Relaxed surfaces of CaGd3Tb4N8 (I4/mmm)

Miller indices refer to the conventional cell with roughly a = 7.0 Å, c = 9.9 Å. A slab's termination, or an adsorbate's site, needn't be the most stable one. Unless it was free, the lattice is the bulk crystal's, which may come from another functional.

A (001) slab (3 Ca, 9 Gd, 24 N and 12 Tb atoms, net moment 60.3 μB), relaxed in r2SCAN with the first 16 atoms held:
48
Lattice="6.9846 0 0 0 6.9846 0 0 0 27.8028" pbc="T T F"
N 3.492 3.492 12.641
N 0 0 12.731
N 3.492 0 12.686
Tb 1.746 1.746 12.686
Tb 5.238 1.746 12.686
N 0 3.492 12.686
Tb 1.746 5.238 12.686
Tb 5.238 5.238 12.686
Gd 0 0 15.162
Gd 3.492 0 15.162
N 1.714 1.714 15.162
N 5.271 1.714 15.162
Gd 0 3.492 15.162
Ca 3.492 3.492 15.162
N 1.714 5.271 15.162
N 5.271 5.271 15.162
N 0 0 7.76
Tb 1.736 1.736 7.81
Tb 5.248 1.736 7.81
N 3.492 3.492 7.809
Tb 1.736 5.248 7.81
Tb 5.248 5.248 7.81
N 3.492 0 7.866
N 0 3.492 7.866
Ca 0 0 10.222
Gd 3.492 0 10.213
N 1.776 1.776 10.16
N 5.209 1.776 10.16
Gd 0 3.492 10.213
Gd 3.492 3.492 10.213
N 1.776 5.209 10.16
N 5.209 5.209 10.16
N 0 0 17.601
Tb 1.743 1.743 17.641
Tb 5.241 1.743 17.641
Tb 1.743 5.241 17.641
Tb 5.241 5.241 17.641
N 3.492 0 17.702
N 0 3.492 17.702
N 3.492 3.492 17.727
N 1.789 1.789 20.004
N 5.195 1.789 20.004
N 1.789 5.195 20.004
N 5.195 5.195 20.004
Ca 0 0 20.115
Gd 3.492 0 20.076
Gd 0 3.492 20.076
Gd 3.492 3.492 20.078

A (110) slab (3 Ca, 9 Gd, 24 N and 12 Tb atoms, net moment 60.1 μB), relaxed in r2SCAN with the first 16 atoms held:
48
Lattice="6.9933 0 0 -0.0173 6.9932 0 0 0 27.7725" pbc="T T F"
N 3.488 3.497 12.629
N 0 0 12.72
N 3.497 0 12.674
Gd 1.744 1.748 12.674
Tb 5.241 1.748 12.674
N -0.009 3.497 12.674
Tb 1.735 5.245 12.674
Gd 5.232 5.245 12.674
Gd 0 0 15.144
Tb 3.497 0 15.144
N 1.712 1.716 15.144
N 5.272 1.717 15.144
Tb -0.009 3.497 15.144
Ca 3.488 3.497 15.144
N 1.703 5.277 15.144
N 5.264 5.277 15.144
N 0 0 7.761
Gd 1.734 1.739 7.773
Tb 5.252 1.737 7.834
N 3.488 3.497 7.813
Tb 1.724 5.256 7.834
Gd 5.242 5.255 7.773
N 3.497 0 7.863
N -0.009 3.497 7.863
N 1.775 1.779 10.148
N 5.201 5.214 10.148
Ca 0 0 10.213
Tb 3.497 0 10.206
N 5.212 1.777 10.16
Tb -0.009 3.497 10.206
Gd 3.488 3.497 10.206
N 1.764 5.217 10.16
N 0 0 17.576
Gd 1.744 1.748 17.616
Tb 5.242 1.747 17.617
Tb 1.734 5.246 17.617
Gd 5.232 5.245 17.616
N 3.497 0 17.667
N -0.009 3.497 17.667
N 3.488 3.497 17.711
Tb 3.497 0 20.014
N 1.787 1.791 19.967
N 5.198 1.791 19.977
Tb -0.009 3.497 20.014
N 1.778 5.202 19.977
N 5.189 5.202 19.967
Ca 0 0 20.114
Gd 3.488 3.497 20.075
